Relaxed surfaces of CoRh2Se4 (C2/m)

Miller indices refer to the conventional cell with roughly a = 12.2 Å, b = 3.7 Å, c = 6.4 Å, beta = 120.5°. A slab's termination, or an adsorbate's site, needn't be the most stable one. Unless it was free, the lattice is the bulk crystal's, which may come from another functional.

A (20-1) slab (4 Co, 8 Rh and 16 Se atoms), relaxed in RPBE:
28
Lattice="6.5799 0 0 2.1772 7.2434 0 0 0 23.2644" pbc="T T F"
Se 6.308 2.015 7.315
Se 7.397 5.637 7.315
Se 3.133 2.973 7.666
Se 4.222 6.595 7.666
Rh 4.181 0.678 7.777
Rh 5.27 4.3 7.777
Co 6.514 0.013 8.911
Co 7.603 3.635 8.911
Se 4.444 0.638 10.166
Rh 3.466 2.911 10.247
Se 5.533 4.26 10.166
Rh 4.554 6.533 10.247
Se 1.185 1.616 10.475
Se 2.274 5.238 10.475
Se 3.227 2.981 12.789
Se 4.316 6.603 12.789
Rh 0.946 1.686 13.018
Rh 2.035 5.308 13.018
Se 5.459 0.337 13.098
Se 6.547 3.959 13.098
Co 3.389 0.962 14.354
Co 4.478 4.584 14.354
Rh 5.722 0.297 15.487
Rh 6.811 3.919 15.487
Se 1.279 1.624 15.598
Se 2.368 5.246 15.598
Se 4.684 2.582 15.95
Se 5.772 6.204 15.95

A (20-1) slab with N added as an adsorbate (4 Co, 1 N, 8 Rh and 16 Se atoms), relaxed in RPBE with the first 14 atoms held:
29
Lattice="6.5799 0 0 2.1772 7.2434 0 0 0 23.2644" pbc="T T F"
Se 6.308 2.015 6.065
Se 7.397 5.637 6.065
Se 3.133 2.973 6.416
Se 4.222 6.595 6.416
Rh 4.181 0.678 6.527
Rh 5.27 4.3 6.527
Co 6.514 0.013 7.661
Co 7.603 3.635 7.661
Se 4.444 0.638 8.916
Se 5.533 4.26 8.916
Rh 3.466 2.911 8.997
Rh 4.554 6.533 8.997
Se 1.185 1.616 9.225
Se 2.274 5.238 9.225
Se 3.228 2.983 11.545
Se 4.393 6.611 11.649
Se 5.441 0.336 11.68
Se 6.446 3.957 11.69
Rh 1.936 5.283 11.695
Rh 0.893 1.697 11.815
Co 4.403 4.548 13.133
Co 3.485 1 13.174
Rh 5.868 0.427 14.035
Rh 6.852 3.679 14.031
Se 2.278 5.239 14.197
Se 1.473 1.552 14.42
Se 4.582 2.652 14.571
N 6.21 7.167 14.593
Se 5.533 5.514 14.971

A (20-1) slab (4 Co, 8 Rh and 16 Se atoms, net moment 2.4 μB), relaxed in RPBE with the first 14 atoms held:
28
Lattice="6.5799 0 0 2.1772 7.2434 0 0 0 23.2644" pbc="T T F"
Se 6.308 2.015 6.065
Se 7.397 5.637 6.065
Se 3.133 2.973 6.416
Se 4.222 6.595 6.416
Rh 4.181 0.678 6.527
Rh 5.27 4.3 6.527
Co 6.514 0.013 7.661
Co 7.603 3.635 7.661
Se 4.444 0.638 8.916
Se 5.533 4.26 8.916
Rh 3.466 2.911 8.997
Rh 4.554 6.533 8.997
Se 1.185 1.616 9.225
Se 2.274 5.238 9.225
Se 3.241 2.978 11.548
Se 4.334 6.598 11.553
Se 5.408 0.366 11.766
Rh 0.897 1.736 11.776
Se 6.495 3.988 11.754
Rh 1.983 5.353 11.772
Co 3.371 1.025 12.942
Co 4.468 4.634 12.96
Rh 6.713 3.52 14.101
Rh 7.799 7.147 14.11
Se 1.227 1.29 14.314
Se 2.308 4.915 14.312
Se 4.647 2.127 14.678
Se 5.754 5.731 14.705

A (20-1) slab (4 Co, 8 Rh and 16 Se atoms), relaxed in RPBE with the first 14 atoms held:
28
Lattice="6.5799 0 0 2.1772 7.2434 0 0 0 23.2644" pbc="T T F"
Se 6.308 2.015 6.065
Se 7.397 5.637 6.065
Se 3.133 2.973 6.416
Se 4.222 6.595 6.416
Rh 4.181 0.678 6.527
Rh 5.27 4.3 6.527
Co 6.514 0.013 7.661
Co 7.603 3.635 7.661
Se 4.444 0.638 8.916
Se 5.533 4.26 8.916
Rh 3.466 2.911 8.997
Rh 4.554 6.533 8.997
Se 1.185 1.616 9.225
Se 2.274 5.238 9.225
Se 3.23 2.976 11.544
Se 4.32 6.598 11.546
Se 5.413 0.35 11.768
Rh 0.917 1.707 11.783
Se 6.507 3.97 11.762
Rh 2.006 5.328 11.78
Co 3.406 1.012 12.978
Co 4.489 4.622 12.987
Rh 6.727 3.553 14.119
Rh 7.81 7.174 14.128
Se 1.242 1.32 14.329
Se 2.326 4.943 14.327
Se 4.667 2.166 14.691
Se 5.758 5.776 14.699

A (20-1) slab (4 Co, 8 Rh and 16 Se atoms), relaxed in r2SCAN:
28
Lattice="6.5428 0 0 2.1186 7.1493 0 0 0 23.2053" pbc="T T F"
Se 6.315 2.006 7.215
Se 7.374 5.58 7.215
Rh 4.216 0.684 7.638
Rh 5.275 4.258 7.638
Se 3.173 2.938 7.668
Se 4.232 6.513 7.668
Co 6.515 0.007 8.816
Co 7.574 3.582 8.816
Se 4.348 0.651 10.012
Se 5.407 4.225 10.012
Rh 3.377 2.884 10.23
Rh 4.437 6.458 10.23
Se 1.171 1.592 10.476
Se 2.23 5.167 10.476
Se 3.25 2.914 12.729
Se 4.309 6.488 12.729
Rh 1.043 1.622 12.975
Rh 2.103 5.197 12.975
Se 5.556 0.28 13.193
Se 6.615 3.855 13.193
Co 3.389 0.923 14.39
Co 4.448 4.498 14.39
Se 1.248 1.567 15.537
Se 2.307 5.142 15.537
Rh 5.688 0.247 15.567
Rh 6.748 3.822 15.567
Se 4.648 2.5 15.99
Se 5.708 6.075 15.99

A (311) slab (6 Co, 12 Rh and 24 Se atoms), relaxed in r2SCAN:
42
Lattice="7.4807 0 0 -0.0438 8.4158 0 0 0 25.3135" pbc="T T F"
Se 0.018 0.934 7.216
Se 3.694 1.098 7.181
Rh 5.58 7.806 7.507
Se 3.717 6.061 7.612
Rh 1.757 7.724 7.626
Se 7.364 6.158 7.717
Co 3.732 3.647 7.819
Se 1.845 3.372 9.255
Se 5.609 3.382 9.297
Co 5.582 5.978 9.464
Rh 0.035 1.684 9.577
Rh 3.671 1.676 9.664
Se 5.594 0.084 9.81
Se 1.848 0.061 9.861
Se 3.742 5.855 11.287
Se 7.429 5.86 11.332
Rh 1.894 4.239 11.563
Co -0.041 8.356 11.636
Rh 5.535 4.21 11.703
Se -0.003 2.561 11.98
Se 3.693 2.573 11.984
Se 1.822 8.335 13.332
Se 5.606 8.324 13.328
Rh 3.764 6.687 13.609
Co 1.859 2.541 13.677
Rh 7.405 6.658 13.749
Se 1.869 5.037 13.98
Se 5.557 5.042 14.025
Se 0.014 2.42 15.451
Se 3.749 2.397 15.502
Rh 5.671 0.805 15.648
Rh 1.827 0.797 15.735
Co 3.717 4.919 15.847
Se 3.69 7.516 16.015
Se -0.027 7.525 16.057
Co 5.567 7.25 17.493
Se 1.935 4.739 17.594
Rh 0.061 3.173 17.686
Se 5.582 4.836 17.7
Rh 3.719 3.091 17.805
Se 5.648 1.383 18.132
Se 1.844 1.548 18.097

A (111) slab (8 Co, 16 Rh and 32 Se atoms), relaxed in r2SCAN with the first 26 atoms held:
56
Lattice="6.5784 0 0 2.2645 14.302 0 0 0 25.4102" pbc="T T F"
Se 2.199 0.684 11.082
Se 1.128 4.226 11.051
Se 6.621 7.835 11.082
Se 5.549 11.377 11.051
Rh 6.636 1.914 11.264
Rh 4.479 9.065 11.264
Rh 5.587 5.61 11.379
Rh 3.43 12.761 11.379
Se 4.517 3.298 11.591
Se 3.446 6.84 11.56
Se 2.36 10.449 11.591
Se 7.867 13.991 11.56
Co 2.289 2.632 12.705
Co 6.711 9.783 12.705
Se 6.64 1.966 13.819
Se 5.555 5.575 13.85
Se 4.483 9.117 13.819
Se 3.398 12.726 13.85
Rh 3.413 6.806 14.031
Rh 7.835 13.957 14.031
Rh 4.521 3.35 14.147
Rh 2.364 10.501 14.147
Se 2.38 4.581 14.328
Se 6.801 11.732 14.328
Se 3.451 1.039 14.359
Se 7.873 8.19 14.359
Se 6.656 2.004 7.446
Se 6.065 13.837 8.151
Se 3.126 3.017 8.267
Se 1.871 6.268 8.274
Se 7.39 10.137 8.335
Rh 0.956 4.006 8.674
Rh 6.559 7.81 8.747
Rh 5.371 11.461 8.659
Rh 1.861 0.984 8.753
Se 5.443 5.508 8.828
Se 4.445 9.152 8.75
Se 3.103 12.83 8.856
Co 5.73 0.503 9.019
Co 3.25 4.947 9.857
Co 7.703 11.894 9.998
Co 1.298 0.521 15.412
Co 5.751 7.469 15.553
Co 3.27 11.912 16.392
Se 3.557 6.908 16.582
Se 8.162 13.887 16.554
Se 4.555 3.263 16.66
Rh 2.441 4.606 16.663
Rh 1.466 8.409 16.736
Rh 7.139 11.431 16.657
Rh 3.63 0.954 16.751
Se 1.61 2.279 17.075
Se 7.129 6.147 17.136
Se 5.874 9.399 17.143
Se 5.2 12.88 17.259
Se 2.345 10.412 17.964

A (110) slab (6 Co, 12 Rh and 24 Se atoms), relaxed in r2SCAN:
42
Lattice="6.5784 0 0 0.1326 11.2405 0 0 0 23.9776" pbc="T T F"
Se 5.333 5.552 7.301
Se 2.11 11.172 7.301
Se 2.99 3.165 7.805
Rh 0.846 4.344 7.762
Se 6.346 8.786 7.805
Rh 4.202 9.964 7.762
Co 3.351 5.312 8.669
Co 6.706 10.932 8.669
Se 6.591 2.424 8.913
Se 3.368 8.044 8.913
Rh 2.163 1.357 9.349
Rh 5.518 6.978 9.349
Se 4.332 0.01 9.762
Se 1.109 5.631 9.762
Se 4.533 5.037 10.734
Se 1.31 10.657 10.734
Rh 0.047 3.674 11.067
Rh 3.403 9.295 11.067
Se 2.202 2.554 11.535
Se 5.557 8.174 11.535
Co 2.289 5.017 11.989
Co 5.645 10.637 11.989
Se 5.6 1.859 12.442
Se 2.377 7.479 12.442
Rh 1.176 0.738 12.911
Rh 4.532 6.359 12.911
Se 6.625 4.996 13.243
Se 3.402 10.616 13.243
Se 3.47 4.402 14.216
Se 0.247 10.023 14.216
Rh 5.639 3.056 14.629
Rh 2.416 8.676 14.629
Se 1.211 1.989 15.065
Se 4.566 7.61 15.065
Co 1.228 4.721 15.309
Co 4.584 10.341 15.309
Rh 0.377 0.069 16.216
Se 4.812 1.248 16.172
Rh 3.733 5.689 16.216
Se 1.589 6.868 16.172
Se 5.824 4.482 16.676
Se 2.601 10.102 16.676

A (11-1) slab (4 Co, 8 Rh and 16 Se atoms), relaxed in r2SCAN:
28
Lattice="6.5784 0 0 -2.2895 6.1291 0 0 0 26.1867" pbc="T T F"
Se -0.099 2.211 7.289
Se 2.165 5.45 7.287
Rh 4.371 1.553 8.31
Rh 0.103 4.449 8.352
Co 4.256 6.122 8.467
Se 2.224 0.68 9.313
Se 4.436 3.839 9.291
Se 5.371 0.836 10.415
Se 1.021 3.811 10.44
Co 1.098 1.483 11.441
Rh -1.107 3.118 11.443
Rh 1.032 6.015 11.508
Se 3.273 2.263 12.529
Se -1.149 5.36 12.504
Se -0.075 2.323 13.657
Se 2.057 5.355 13.682
Rh 4.304 1.468 14.743
Co 2.099 3.103 14.745
Rh -0.124 4.7 14.678
Se 2.176 0.775 15.745
Se 4.405 3.75 15.772
Se 5.34 0.748 16.896
Se 0.974 3.906 16.873
Co 3.23 4.592 17.719
Rh 3.094 0.137 17.833
Rh 5.405 3.034 17.877
Se 3.296 2.375 18.898
Se -1.257 5.265 18.899

A (30-1) slab (12 Co, 24 Rh and 48 Se atoms), relaxed in r2SCAN:
84
Lattice="7.4566 0 0 -0.0011 16.8095 0 0 0 25.3296" pbc="T T F"
Se 3.708 4.29 7.231
Se 7.437 4.29 7.231
Se 3.712 12.189 7.222
Se 7.44 12.189 7.222
Se 3.706 7.52 7.479
Se 7.434 7.52 7.479
Rh 1.843 5.925 7.624
Rh 5.571 5.925 7.624
Rh 1.85 13.834 7.686
Rh 5.578 13.834 7.686
Se 3.712 15.511 7.737
Se 7.44 15.511 7.737
Co 3.717 9.789 7.962
Co 7.445 9.789 7.962
Se 1.847 1.603 9.23
Se 5.575 1.603 9.23
Se 1.851 9.97 9.35
Se 5.579 9.97 9.35
Co 1.841 15.815 9.537
Co 5.569 15.815 9.537
Rh 3.711 3.24 9.551
Rh 7.44 3.24 9.551
Rh 3.71 11.799 9.736
Rh 7.439 11.799 9.736
Se 1.845 4.933 9.801
Se 5.574 4.933 9.801
Se 1.846 13.332 10.002
Se 5.574 13.332 10.002
Se 3.717 7.498 11.291
Se 7.445 7.498 11.291
Se 3.713 15.956 11.335
Se 7.441 15.956 11.335
Rh 1.85 0.853 11.6
Rh 5.578 0.853 11.6
Co 3.723 4.972 11.584
Co 7.451 4.972 11.584
Rh 1.852 9.07 11.671
Rh 5.581 9.07 11.671
Se 3.714 2.445 11.941
Se 7.442 2.445 11.941
Se 3.715 10.804 12.033
Se 7.444 10.804 12.033
Se 1.859 5.058 13.296
Se 5.588 5.058 13.296
Se 1.861 13.417 13.389
Se 5.589 13.417 13.389
Rh 3.722 6.792 13.658
Rh 7.451 6.792 13.658
Co 1.852 10.89 13.746
Co 5.58 10.89 13.746
Rh 3.725 15.008 13.73
Rh 7.453 15.008 13.73
Se 1.858 8.363 14.039
Se 5.586 8.363 14.039
Se 1.861 16.715 13.994
Se 5.589 16.715 13.994
Se 0 2.529 15.328
Se 3.729 2.529 15.328
Se 0.001 10.928 15.529
Se 3.729 10.928 15.529
Rh 1.864 4.063 15.594
Rh 5.593 4.063 15.594
Co 0.005 0.047 15.793
Co 3.734 0.047 15.793
Rh 1.863 12.621 15.779
Rh 5.592 12.621 15.779
Se 3.724 5.892 15.98
Se 7.452 5.892 15.98
Se 0 14.258 16.099
Se 3.728 14.258 16.099
Co 1.858 6.072 17.367
Co 5.586 6.072 17.367
Se 1.863 0.35 17.592
Se 5.591 0.35 17.592
Rh 3.725 2.028 17.643
Rh 7.453 2.028 17.643
Rh 0.003 9.936 17.705
Rh 3.732 9.936 17.705
Se 1.869 8.341 17.85
Se 5.597 8.341 17.85
Se 1.863 3.673 18.108
Se 5.591 3.673 18.108
Se 1.866 11.571 18.098
Se 5.595 11.571 18.098

A (30-1) slab (12 Co, 24 Rh and 48 Se atoms), relaxed in r2SCAN:
84
Lattice="7.4566 0 0 -0.0011 16.8095 0 0 0 27.382" pbc="T T F"
Se 7.438 12.372 7.143
Se 3.712 12.415 7.195
Rh 1.862 13.987 7.639
Rh 5.561 13.99 7.644
Se 3.711 15.633 7.73
Co 7.439 10.101 7.788
Se 7.441 15.668 7.787
Se 1.851 1.532 9.188
Se 5.571 1.532 9.185
Se 1.822 10.01 9.246
Se 5.593 10.006 9.238
Co 1.864 15.834 9.544
Co 5.565 15.85 9.549
Rh 3.712 11.741 9.588
Rh 3.711 3.095 9.676
Rh 7.441 3.089 9.671
Rh 7.434 11.797 9.716
Se 1.842 4.785 9.831
Se 5.578 4.789 9.83
Se 1.88 13.318 9.921
Se 5.536 13.318 9.924
Se 3.713 7.478 11.294
Se 7.443 7.468 11.291
Se 7.44 15.941 11.335
Se 3.712 15.955 11.339
Co 3.707 4.939 11.591
Co 7.434 4.925 11.599
Rh 1.832 9.077 11.628
Rh 5.596 9.077 11.625
Rh 1.848 0.865 11.672
Rh 5.576 0.867 11.671
Se 3.715 10.785 11.918
Se 3.711 2.419 11.956
Se 7.44 2.421 11.956
Se 7.441 10.797 11.969
Se 1.854 5.046 13.397
Se 5.587 5.047 13.396
Se 1.866 13.43 13.39
Se 5.583 13.432 13.39
Rh 3.719 6.752 13.678
Rh 7.448 6.75 13.686
Co 1.901 10.895 13.694
Co 5.544 10.886 13.687
Rh 3.725 15.028 13.703
Rh 7.453 15.03 13.696
Se 1.861 8.348 13.991
Se 5.578 8.35 13.992
Se 1.857 16.734 13.986
Se 5.59 16.734 13.985
Se 0.005 2.55 15.425
Se 3.735 2.552 15.425
Se 0.003 10.983 15.413
Se 3.729 10.995 15.463
Rh 1.869 4.103 15.711
Rh 5.597 4.105 15.71
Co 0.011 0.045 15.782
Co 3.738 0.032 15.791
Rh 1.849 12.703 15.757
Rh 5.613 12.703 15.753
Se 0.004 5.839 16.047
Se 3.733 5.825 16.043
Se 0.001 14.312 16.09
Se 3.731 14.302 16.088
Se 1.909 8.462 17.458
Se 5.564 8.463 17.46
Se 1.868 0.182 17.551
Se 5.603 0.185 17.55
Rh 0.005 1.881 17.71
Rh 3.734 1.876 17.705
Rh 0.01 9.983 17.665
Co 1.879 5.93 17.833
Co 5.581 5.947 17.837
Rh 3.732 10.039 17.793
Se 1.851 11.774 18.144
Se 5.622 11.77 18.135
Se 1.874 3.438 18.196
Se 5.594 3.438 18.193
Se 0.004 6.113 19.595
Co 0.006 11.679 19.593
Se 3.733 6.148 19.652
Rh 1.883 7.79 19.738
Rh 5.583 7.793 19.743
Se 0.006 9.408 20.238
Se 3.732 9.365 20.186

A (31-3) slab (6 Co, 12 Rh and 24 Se atoms, net moment 0.7 μB), relaxed in r2SCAN with the first 21 atoms held:
42
Lattice="8.4159 0 0 -1.5036 8.2719 0 0 0 25.5516" pbc="T T F"
Se 5.838 0.305 10.94
Rh 1.695 1.994 10.855
Se 5.994 3.832 10.919
Co 3.437 4.124 10.91
Se 0.88 4.416 10.901
Se 1.035 7.943 10.881
Rh 5.178 6.254 10.966
Rh 2.662 8.192 12.725
Se 0.048 1.758 12.79
Co 5.907 2.05 12.78
Se 3.35 2.342 12.771
Rh 7.648 4.18 12.836
Se 3.505 5.869 12.751
Se 6.805 6.503 12.81
Se 5.82 0.268 14.641
Se 5.976 3.795 14.621
Rh 5.132 6.118 14.595
Rh 1.703 2.106 14.706
Se 0.859 4.429 14.68
Se 1.014 7.956 14.66
Co 6.873 8.248 14.651
Se 2.66 0.32 7.036
Se 0.966 4.65 7.28
Rh 1.474 2.367 7.731
Co -0.241 8.161 8.732
Se 6.81 6.326 8.94
Se 3.457 2.574 9.05
Rh -0.626 4.042 9.007
Se 3.551 6.087 8.994
Rh 4.114 0.168 9.151
Se -0.243 1.552 9.228
Co 1.186 6.078 9.23
Se 3.507 2.577 16.332
Rh -0.723 4.044 16.402
Rh 4.065 0.175 16.473
Se -0.004 1.675 16.524
Co 1.064 6.136 16.469
Se 6.829 6.41 16.499
Se 3.479 6.1 16.584
Rh 1.925 1.943 17.905
Se 0.968 4.194 18.2
Se 0.986 7.862 18.277

A (31-3) slab (6 Co, 12 Rh and 24 Se atoms, net moment 0.6 μB), relaxed in r2SCAN with the first 21 atoms held:
42
Lattice="8.4159 0 0 -1.5036 8.2719 0 0 0 25.5516" pbc="T T F"
Se 5.838 0.305 10.94
Rh 1.695 1.994 10.855
Se 5.994 3.832 10.919
Co 3.437 4.124 10.91
Se 0.88 4.416 10.901
Se 1.035 7.943 10.881
Rh 5.178 6.254 10.966
Rh 2.662 8.192 12.725
Se 0.048 1.758 12.79
Co 5.907 2.05 12.78
Se 3.35 2.342 12.771
Rh 7.648 4.18 12.836
Se 3.505 5.869 12.751
Se 6.805 6.503 12.81
Se 5.82 0.268 14.641
Se 5.976 3.795 14.621
Rh 5.132 6.118 14.595
Rh 1.703 2.106 14.706
Se 0.859 4.429 14.68
Se 1.014 7.956 14.66
Co 6.873 8.248 14.651
Se 2.649 0.31 7.044
Se 0.964 4.642 7.28
Rh 1.47 2.357 7.734
Co -0.225 8.161 8.763
Se 6.815 6.319 8.936
Se 3.461 2.575 9.047
Rh -0.622 4.04 9.019
Se 3.558 6.093 8.989
Rh 4.113 0.17 9.153
Se -0.249 1.546 9.226
Co 1.195 6.07 9.228
Rh 4.1 0.11 16.448
Se 3.416 2.473 16.434
Rh 7.674 4.075 16.395
Se -0.012 1.724 16.501
Co 1.101 6.125 16.483
Se 6.823 6.453 16.495
Se 3.513 6.064 16.609
Rh 1.757 2.037 18.041
Se 0.921 4.354 18.206
Se 0.989 7.972 18.26

A (11-2) slab (10 Co, 20 Rh and 40 Se atoms), relaxed in r2SCAN with the first 28 atoms held:
70
Lattice="8.4075 0 0 -1.9544 12.9916 0 0 0 26.2593" pbc="T T F"
Se 6.669 0.923 11.22
Se 5.692 7.419 11.22
Rh 4.141 0.556 11.281
Rh 3.164 7.052 11.281
Se 1.705 0.166 11.426
Se 0.728 6.662 11.426
Co 4.948 5.062 11.938
Co 3.971 11.558 11.938
Se 0.761 3.462 12.449
Se -0.216 9.958 12.449
Rh 6.732 3.072 12.594
Rh 5.755 9.568 12.594
Se 4.204 2.705 12.656
Se 3.227 9.201 12.656
Se 3.21 5.985 13.604
Se 2.233 12.481 13.604
Rh 0.681 5.618 13.665
Rh -0.296 12.114 13.665
Se 6.653 5.228 13.81
Se 5.676 11.724 13.81
Co 2.466 3.628 14.322
Co 1.488 10.124 14.322
Se 6.686 2.028 14.833
Se 5.709 8.524 14.833
Se 1.722 1.272 15.04
Rh 4.25 1.638 14.978
Se 0.744 7.767 15.04
Rh 3.273 8.134 14.978
Se 5.683 6.372 7.768
Se 4.749 12.891 7.811
Se 4.168 2.396 8.046
Se 0.831 5.726 7.959
Rh 3.255 6.088 8.056
Se 0.081 12.311 8.093
Rh 4.38 0.072 8.508
Se 0.417 2.547 8.647
Se -0.386 8.93 8.705
Rh 6.444 1.987 9.047
Rh 5.589 8.469 9.035
Se 3.141 8.201 9.104
Co 2.337 1.433 9.207
Co -0.81 6.714 9.452
Co 8.399 0.029 9.61
Se 3.175 4.905 10.09
Se 2.311 11.305 10.141
Rh 0.736 4.512 10.174
Rh -0.154 10.955 10.199
Se 6.599 4.174 10.293
Se 5.72 10.656 10.266
Se 0.815 4.516 15.966
Se -0.26 11.026 15.993
Rh 6.678 4.178 16.085
Se 3.149 10.377 16.119
Rh 5.614 10.727 16.06
Se 4.239 3.785 16.169
Co -0.985 8.661 16.649
Co -0.184 1.976 16.807
Co 5.077 7.257 17.052
Rh 1.825 0.221 17.224
Se 4.272 0.489 17.155
Rh 0.97 6.703 17.212
Se 6.996 6.144 17.612
Se 5.845 12.751 17.554
Rh 3.034 8.618 17.751
Rh 4.159 2.602 18.203
Se 3.246 6.294 18.213
Se 5.379 9.37 18.167
Se 6.583 2.964 18.3
Se 0.711 8.791 18.448
Se 1.73 2.318 18.491
